Relaxed structures: amorphous Ta51Zr28Bi21 oxide

A learned potential made each cell by melting and quenching, and DFT then relaxed it at 0 K.

A cell of the glass, with its volume free (Bi6O67Ta16Zr9), relaxed in r2SCAN+rVV10:
98
Lattice="11.0324 0 0 0 11.0324 0 0 0 11.0324" pbc="T T T"
O 9.862 2.533 0.087
O 3.313 4.258 0.07
O 6.866 5.353 0.061
Ta 6.365 10.808 0.249
O 4.786 7.29 0.419
O 7.567 9.554 0.794
Ta 3.238 10.691 0.869
O 9.513 5.837 0.969
O 1.319 5.686 1.156
Zr 3.125 2.851 1.498
O 10.293 0.07 1.6
O 7.469 0.947 1.631
Ta 9.305 1.695 1.611
Bi 0.95 7.936 1.566
O 2.807 9.111 1.798
O 4.962 10.991 1.755
O 1.23 3.265 1.883
O 2.203 0.858 1.978
O 5.074 2.603 2.095
O 7.429 7.367 2.101
Ta 5.466 7.19 2.176
O 8.088 3.143 2.586
O 5.878 5.425 2.789
Bi 8.02 9.249 2.908
Ta 1.247 4.792 3.019
Bi 8.524 5.581 2.983
O 3.197 4.344 3.124
O 10.261 1.951 3.243
Ta 6.515 2.248 3.155
O 5.807 8.956 3.172
Zr 0.587 0.289 3.26
O 10.425 4.532 3.391
O 0.605 9.272 3.418
O 1.157 6.735 3.491
O 4.081 7.043 3.455
O 9.58 7.49 3.855
O 6.37 0.574 4.052
Zr 4.675 10.491 4.11
O 2.63 10.868 4.332
Zr 4.577 5.317 4.424
O 9.808 10.527 4.424
O 5.971 3.243 4.7
Ta 0.179 7.976 4.828
O 0.859 1.524 4.931
O 1.243 4.184 4.912
Zr 10.348 3.18 5.094
O 8.68 4.373 5.377
O 6.349 6.023 5.504
O 4.171 1.258 5.557
O 1.915 8.678 5.614
O 4.684 9.359 5.724
O 9.227 1.633 5.864
Ta 2.275 0.815 6.039
O 3.947 4.054 5.981
O 3.541 6.475 6.015
Ta 9.719 10.913 6.197
O 0.411 6.579 6.331
O 10.215 8.711 6.327
Ta 5.156 2.678 6.525
Ta 7.534 5.193 6.621
Ta 3.441 8.212 6.594
O 0.529 10.951 6.843
Bi 1.82 4.71 6.876
O 2.148 2.444 6.998
O 10.8 3.544 7.14
O 8.834 6.557 7.051
O 8.135 10.294 7.077
O 6.1 1.075 7.262
O 6.698 3.614 7.301
O 2.854 0.194 7.869
Ta 10.42 7.297 7.898
Bi 7.04 8.178 8.015
O 4.838 8.169 8.188
O 2.351 8.521 8.198
O 4.351 2.906 8.315
Ta 7.413 0.571 8.439
O 6.681 5.973 8.412
O 9.137 1.324 8.509
Zr 1.141 10.216 8.742
O 10.669 8.954 8.809
Zr 10.432 2.818 9.046
O 0.42 6.13 9.036
Zr 2.657 2.002 9.051
O 0.774 1.156 9.312
O 9.089 4.372 9.316
O 3.49 6.005 9.263
O 8.811 7.358 9.425
O 6.988 9.968 9.401
O 1.38 3.712 9.455
Bi 5.318 4.704 9.626
Zr 3.703 8.218 9.899
O 6.718 1.287 10.119
Ta 1.931 5.486 10.328
Ta 8.537 5.757 10.431
O 2.233 9.966 10.424
O 4.709 9.948 10.612
O 2.003 7.417 10.661
O 3.411 1.478 10.877

A cell of the glass, with its volume free (Bi7O71Ta17Zr9), relaxed in r2SCAN+rVV10:
104
Lattice="11.5798 0 0 0 11.5798 0 0 0 11.5798" pbc="T T T"
O 11.498 2.655 0.055
Ta 7.821 6.015 0.073
O 5.084 11.091 0.127
O 8.065 1.69 0.3
O 0.142 8.169 0.524
Bi 3.427 9.465 0.462
O 3.532 1.787 0.559
O 0.359 5.802 1.039
O 6.311 5.446 1.107
Zr 6.913 9.431 1.095
O 0.94 10.581 1.142
O 7.803 7.731 1.16
O 8.393 10.863 1.249
O 9.034 5.087 1.299
O 5.124 8.516 1.339
Zr 0.152 1.028 1.383
O 3.156 4.628 1.565
Ta 4.563 0.897 1.795
Bi 4.606 6.244 2.066
Zr 8.118 1.006 2.2
O 5.933 2.326 2.188
O 1.378 2.49 2.185
O 3.438 10.869 2.202
O 10.066 1.203 2.322
Zr 1.277 4.477 2.368
O 2.237 8.408 2.404
Zr 0.261 7.599 2.523
O 6.184 11.291 2.693
O 10.887 4.036 2.989
Ta 9.473 5.143 3.062
O 1.089 0.328 3.224
Ta 1.859 10.146 3.217
O 3.651 1.556 3.348
O 10.047 6.899 3.307
O 0.109 9.327 3.567
O 1.095 6.135 3.691
O 5.16 4.828 3.79
Ta 6.301 3.357 3.863
O 7.936 4.314 3.862
O 7.388 1.604 4.096
Ta 1.892 1.944 4.115
O 2.008 3.838 4.267
O 8.436 10.816 4.259
O 0 1.987 4.664
Ta 6.626 11.409 4.662
O 2.534 10.387 4.914
O 6.074 9.572 5.077
O 5.044 0.597 5.478
Bi 10.126 10.187 5.456
Ta 1.327 5.557 5.639
O 3.083 6.336 5.56
O 5.829 3.073 5.651
O 11.106 4.545 5.669
O 2.28 1.438 5.968
Ta 10.714 2.765 6.122
O 6.26 6.847 6.261
Bi 4.694 5.319 6.412
O 10.14 0.509 6.471
O 8.945 2.755 6.548
Ta 6.773 8.598 6.503
O 8.62 8.801 6.456
O 7.188 0.288 6.589
O 0.606 6.874 6.686
Ta 2.304 10.903 6.834
O 1.985 4.198 6.886
Ta 5.56 1.623 7.082
O 0.735 9.957 7.073
O 3.421 9.676 7.493
Zr 8.679 0.986 7.786
O 0.041 2.533 7.793
Ta 2.214 2.47 7.791
O 4.094 2.758 7.781
O 6.941 2.425 8.15
O 6.338 9.232 8.192
O 4.931 0.321 8.295
O 2.153 0.622 8.279
Bi 1.58 8.142 8.304
O 4.297 6.315 8.351
O 9.244 10.819 8.822
Bi 8.976 8.56 9.326
O 9.518 2.042 9.523
O 11.233 8.197 9.525
O 1.651 2.952 9.584
O 7.217 0.535 9.71
Zr 5.697 10.675 9.652
Ta 11.232 2.978 9.856
O 10.976 4.783 9.945
Ta 4.952 7.127 9.868
O 1.512 6.509 10.008
O 4.473 8.94 10.044
O 1.604 9.819 10.019
Zr 7.243 2.714 10.239
O 6.777 6.928 10.168
O 7.971 4.521 10.474
O 5.448 3.155 10.714
O 7.284 9.736 10.698
Ta 11.462 6.525 10.844
O 9.476 6.824 10.795
Zr 8.865 11.465 10.812
O 9.755 9.57 11.037
O 10.983 0.165 11.11
Bi 3.487 3.747 11.121
Ta 0.109 9.875 11.091
O 4.135 6.299 11.277

A cell of the glass, with its volume free (Bi7O71Ta17Zr9), relaxed in r2SCAN+rVV10:
104
Lattice="11.2439 0 0 0 11.2439 0 0 0 11.2439" pbc="T T T"
O 9.116 10.082 0
O 5.14 7.78 0.129
O 6.49 3.169 0.352
O 10.269 3.106 0.579
Bi 3.033 8.369 0.558
O 8.809 6.69 0.713
Ta 8.344 2.752 0.762
O 3.085 5.997 0.925
Ta 10.561 6.789 1.037
Bi 7.506 8.784 1.074
O 0.192 10.757 1.343
O 6.294 10.538 1.546
O 8.514 1.239 1.795
O 8.254 4.085 2.136
O 2.227 3.455 2.238
O 10.967 8.247 2.189
O 3.636 0.799 2.419
O 3.972 9.126 2.375
Bi 6.181 5.702 2.463
O 10.711 5.743 2.629
Zr 2.972 5.224 2.849
O 8.83 9.674 2.758
Ta 5.008 10.753 2.907
O 7.206 7.573 3.02
Ta 11.027 10.043 3.048
O 4.637 3.745 3.197
O 1.912 6.918 3.299
Zr 7.977 0.268 3.438
O 6.078 1.151 3.389
Ta 3.023 2.244 3.461
O 4.465 6.534 3.59
O 1.427 9.573 3.743
O 10.242 0.361 3.812
O 10.524 3.402 3.828
Zr 9.152 4.769 3.892
O 6.502 9.9 4.026
O 6.979 4.807 4.244
Zr 3.239 8.32 4.226
O 1.522 1.471 4.27
Zr 0.121 7.162 4.314
O 9.241 6.795 4.404
Ta 8.221 8.51 4.473
Zr 6.021 2.879 4.593
O 10.288 8.937 4.735
O 4.073 10.25 4.653
O 8.208 1.983 4.765
O 2.506 4.304 4.751
Zr 10.971 1.945 4.946
O 4.062 2.065 5.087
O 8.351 10.522 5.389
O 0.334 5.637 5.551
O 1.752 7.916 5.762
O 7.189 7.978 5.893
O 9.079 4.512 6.029
O 4.267 7.913 5.978
O 6.189 1.134 6.124
O 5.574 3.724 6.349
Bi 5.531 10.06 6.273
Ta 1.754 4.637 6.41
Bi 5.823 6.154 6.439
Ta 8.144 0.958 6.507
O 0.571 3.083 6.53
O 10.134 0.937 6.637
O 3.444 5.753 6.964
Bi 10.941 9.945 7.018
Zr 4.467 2.23 7.209
Ta 2.764 7.551 7.404
O 4.226 0.222 7.599
O 8.061 2.482 7.649
O 2.709 3.216 7.585
O 9.933 7.938 7.726
O 1.4 0.054 7.788
Ta 8.889 4.188 7.798
O 7.585 10.978 7.88
O 1.312 6.04 8.015
O 3.814 9.105 8.093
O 7.209 4.983 8.23
O 1.173 8.503 8.193
O 5.807 7.315 8.304
Zr 1.002 2.035 8.444
O 10.361 3.026 8.625
O 5.455 2.656 8.941
O 10.041 5.494 8.865
Ta 11.097 7.189 8.882
O 9.958 10.384 8.956
Ta 2.947 10.876 9.005
O 2.813 1.371 9.514
O 3.267 7.228 9.526
Ta 5.141 8.447 9.593
Ta 8.164 10.828 9.699
Ta 6.468 3.901 9.822
O 1.196 3.465 9.939
O 6.745 9.512 9.933
O 0.075 0.983 10.119
O 8.492 3.912 10.201
Bi 3.111 5.156 10.187
O 1.584 10.006 10.229
Ta 10.703 4.035 10.276
O 5.263 5.212 10.252
O 8.036 1.259 10.399
O 4.06 9.984 10.408
O 10.958 8.139 10.592
Ta 11.094 10.527 10.721
O 0.268 5.695 10.964

A cell of the glass, with its volume free (Bi7O66Ta15Zr9), relaxed in r2SCAN+rVV10:
97
Lattice="10.9073 0 0 0 10.9073 0 0 0 10.9073" pbc="T T T"
O 4.655 8.679 0.03
O 6.231 4.569 0.081
O 2.249 0.478 0.18
O 8.407 5.988 0.162
Ta 9.309 7.786 0.417
O 10.804 9.069 0.411
O 10.429 1.313 0.506
Ta 7.934 4.019 0.743
O 4.359 1.809 0.758
O 1.825 3.011 0.947
Bi 4.007 4.034 0.888
Bi 6.471 0.452 1.25
O 2.374 7.558 1.309
O 10.743 6.567 1.447
O 9.949 3.713 1.51
O 7.529 2.389 1.586
O 5.679 6.699 1.558
Ta 2.723 1.059 1.933
Zr 4.118 8.292 2.14
O 9.092 8.336 2.302
O 3.54 10.346 2.362
O 8 5.101 2.496
O 6.058 9.243 2.478
O 8.3 10.82 2.513
Bi 9.822 1.526 2.662
O 1.073 0.802 2.773
O 5.581 4.093 2.779
Bi 0.646 8.38 2.771
O 3.419 2.583 3.081
Zr 10.157 5.192 3.134
O 1.058 4.449 3.162
O 5.689 0.984 3.278
Ta 6.36 5.907 3.288
Ta 7.683 9.154 3.358
O 4.529 6.756 3.642
O 7.412 7.311 3.899
O 2.674 8.433 3.877
Ta 5.497 2.637 3.986
O 10.638 6.88 4.195
Zr 2.427 3.881 4.435
O 9.466 3.813 4.526
O 0.46 9.9 4.897
O 6.221 5.242 5.083
O 2.427 5.831 5.131
O 7.729 9.741 5.146
O 6.913 2.626 5.234
O 4.918 8.809 5.197
Bi 2.596 10.25 5.243
O 1.376 2.632 5.397
O 4.284 2.93 5.437
Ta 3.684 7.222 5.393
O 9.354 1.134 5.453
Ta 8.826 2.962 6.1
O 5.524 0.282 6.318
Bi 0.351 7.315 6.326
Ta 10.334 10.673 6.409
O 6.896 7.491 6.524
O 2.62 8.468 6.456
Ta 6.259 9.395 6.453
O 8.079 4.611 6.908
O 4.429 6.236 6.874
O 1.098 0.411 7.028
Ta 6.507 5.736 6.966
O 9.947 8.931 6.955
Zr 5.453 2.124 7.075
O 10.274 3.057 7.292
O 10.352 5.769 7.338
Zr 1.395 2.566 7.387
O 7.558 2.104 7.565
O 2.303 4.446 7.593
O 3.427 1.878 7.737
O 5.432 4.194 7.811
O 5.046 8.834 7.901
O 7.378 9.862 8.007
O 9.622 0.411 8.206
Ta 3.768 4.986 8.61
Ta 7.772 0.58 8.769
O 7.364 6.145 8.754
Zr 9.311 5.351 8.892
O 5.702 1.088 9.046
O 3.106 10.316 9.045
O 2.112 7.726 9.166
Ta 3.804 8.601 9.242
O 4.736 6.592 9.337
O 1.011 2.125 9.385
Zr 3.759 1.258 9.653
O 3.98 3.392 9.7
O 10.227 7.155 9.702
O 8.872 3.539 10.04
Bi 0.412 10.761 9.986
O 0.221 4.825 10.058
O 2.755 5.397 10.292
Zr 6.396 6.786 10.526
O 8.052 0.424 10.552
Zr 1.235 6.658 10.645
O 7.63 8.412 10.77
Ta 0.256 3.11 10.891

A cell of the glass, with its volume free (Bi6O67Ta16Zr9), relaxed in r2SCAN+rVV10:
98
Lattice="11.1759 0 0 0 11.1759 0 0 0 11.1759" pbc="T T T"
O 8.326 1.141 0.056
Ta 3.949 4.199 0.1
Bi 8.671 8.609 0.131
O 2.117 4.875 0.165
O 7.492 4.918 0.234
O 4.513 6 0.477
Ta 0.985 6.366 0.514
Ta 4.071 7.891 0.571
O 0.234 8.288 0.691
O 6.372 7.907 0.907
Ta 0.818 10.082 1.175
O 2.745 9.326 1.501
O 4.63 3.308 1.558
Bi 3.647 1.361 1.705
Bi 9.095 4.331 1.747
Ta 8.787 0.625 1.763
O 10.186 10.491 1.766
O 11.014 5.447 1.857
O 1.41 0.621 2.022
O 7.475 10.408 2.048
O 10.113 2.011 2.105
O 8.492 6.593 2.104
O 1.841 6.77 2.408
Ta 6.78 7.039 2.513
O 4.437 7.892 2.589
O 5.864 5.501 3.053
O 7.877 1.579 3.178
O 0.998 9.498 3.204
O 2.741 2.251 3.419
Ta 2.655 8.37 3.373
Bi 0.507 1.911 3.534
Bi 5.824 10.178 3.491
O 5.302 1.307 3.806
Zr 0.328 6.06 3.847
O 7.034 8.324 3.961
O 10.069 4.533 4.086
O 10.174 7.432 4.411
O 3.509 9.397 4.731
O 7.163 3.614 4.795
O 1.549 7.605 4.782
Ta 7.076 1.589 4.872
O 4.348 3.998 4.864
Ta 5.823 5.083 4.945
O 7.649 6.105 4.983
Zr 0.023 9.176 5
O 11.086 0.31 5.115
Zr 3.832 2.105 5.1
O 6.871 10.896 5.208
O 1.266 4.98 5.348
O 9.267 9.458 5.534
O 4.694 6.572 5.552
Ta 8.192 7.93 5.636
Bi 8.953 4.448 5.857
O 8.659 1.722 6.007
O 3.811 0.385 6.292
O 5.697 2.113 6.289
O 2.471 2.66 6.522
O 11.013 2.926 6.459
Ta 10.394 1.135 6.718
O 1.085 9.467 6.706
O 9.271 6.798 6.865
Zr 3.168 9.695 6.867
Ta 1.447 4.14 6.977
O 6.016 4.999 7.026
O 6.995 8.275 6.99
Ta 4.513 6.181 7.411
Ta 5.262 0.892 7.701
O 2.943 5.196 7.703
O 3.983 7.998 7.661
O 5.155 10.181 7.83
O 9.729 10.778 7.769
O 11.092 5.1 7.93
O 0.696 0.823 7.965
O 6.929 1.002 8.518
Ta 9.947 6.596 8.649
O 2.474 10.452 8.64
O 9.657 2.023 8.722
O 11.037 8.064 8.658
Zr 0.372 10.026 8.747
O 8.8 4.68 8.825
Zr 6.013 8.683 8.849
O 4.06 1.625 8.864
O 1.129 3.144 8.981
O 5.646 6.654 9.011
Zr 8.576 0.269 9.404
Zr 2.16 1.31 9.409
Ta 10.43 3.625 9.356
Zr 6.934 5.126 9.648
O 8.337 7.157 9.604
O 5.165 4.053 9.839
O 7.406 9.738 9.864
O 9.98 10.104 10.22
O 10.859 5.944 10.329
O 4.698 8.981 10.405
O 1.192 10.993 10.67
O 2.459 7.405 10.902
O 2.85 2.333 11.095
O 10.145 3.489 11.118

A cell of the glass, with its volume free (Bi7O71Ta17Zr9), relaxed in r2SCAN+rVV10:
104
Lattice="11.3136 0 0 0 11.3136 0 0 0 11.3136" pbc="T T T"
O 9.127 3.472 0.072
O 5.454 3.095 0.333
O 7.008 5.51 0.309
O 1.595 9.962 0.453
Zr 6.158 1 0.617
O 10.491 10.84 0.644
O 2.421 7.386 0.695
O 7.017 10.446 0.676
Zr 9.561 1.604 0.929
O 2.903 4.346 0.896
Ta 10.102 4.888 0.978
Ta 3.148 9.03 1.077
O 4.349 11.183 1.181
O 0.553 5.631 1.386
O 6.272 7.815 1.369
O 4.918 5.809 1.596
O 1.687 1.321 1.672
Ta 4.674 3.939 1.785
O 7.757 1.621 1.858
Ta 0.5 10.94 2.01
O 10.663 3.198 2.223
Zr 1.413 3.644 2.232
Ta 7.163 6.168 2.156
Ta 7.25 9.339 2.186
O 5.352 1.783 2.441
O 8.88 5.281 2.352
O 8.422 7.725 2.351
Ta 3.463 0.928 2.531
O 10.542 0.825 2.743
O 2.428 10.505 2.672
O 3.35 2.963 2.892
O 6.377 4.238 2.873
O 3.513 8.409 2.876
O 8.744 10.082 3.092
O 0.292 9.407 3.187
O 5.943 9.688 3.455
Ta 6.911 2.241 3.725
O 1.505 4.911 3.737
O 8.658 2.753 4.032
O 6.693 6.566 3.985
O 1.16 2.303 4.084
Bi 9.727 8.56 4.166
Ta 2.312 9.075 4.221
O 3.768 0.71 4.34
Ta 10.534 2.334 4.322
O 4.265 5.566 4.518
O 6.914 0.691 4.663
O 1.568 7.445 4.657
O 5.894 3.213 5.081
Ta 6.23 5.121 5.129
Ta 2.542 5.677 5.13
O 1.549 10.753 5.08
O 10.369 0.876 5.46
Bi 5.977 10.282 5.49
Zr 2.663 2.014 5.6
O 10.584 3.708 5.57
O 3.537 9.116 5.667
O 7.901 9.384 5.728
O 7.972 4.926 5.816
O 2.673 3.961 6.068
O 10.54 9.551 6.09
Ta 0.416 11.129 6.506
O 5.745 5.899 6.798
O 1.27 1.495 6.948
O 2.673 6.53 6.858
O 4.005 1.412 6.988
Zr 9.41 4.267 7.125
Zr 9.015 9.636 7.415
O 10.633 5.7 7.696
O 8.477 7.657 7.716
Bi 3.165 8.622 7.731
O 5.68 8.405 7.753
O 1.372 10.005 7.786
O 8.01 2.681 8.046
O 10.333 0.039 8.056
Ta 6.782 6.862 8.191
O 10.417 2.807 8.302
Bi 3.739 4.861 8.256
O 7.858 11.124 8.253
O 4.151 10.529 8.553
O 8.251 5.404 8.732
Ta 3.924 1.213 8.849
Ta 8.982 1.332 8.893
O 4.486 2.975 9.124
Zr 9.993 6.831 9.17
O 10.082 8.919 9.186
O 1.856 4.413 9.311
O 5.72 5.573 9.327
Zr 0.711 2.753 9.489
O 2.167 1.312 9.58
Bi 5.993 9.895 9.573
Bi 0.232 10.407 9.89
O 0.628 6.788 9.978
O 6.824 7.689 9.952
O 5.417 0.779 10.069
Bi 7.154 3.951 10.079
O 3.486 6.148 10.159
O 10.581 1.367 10.311
O 8.056 1.277 10.589
Ta 1.733 5.69 10.975
O 9.622 6.156 11.035
O 4.454 8.779 10.981
Zr 5.288 6.767 11.065
O 0.448 3.852 11.202
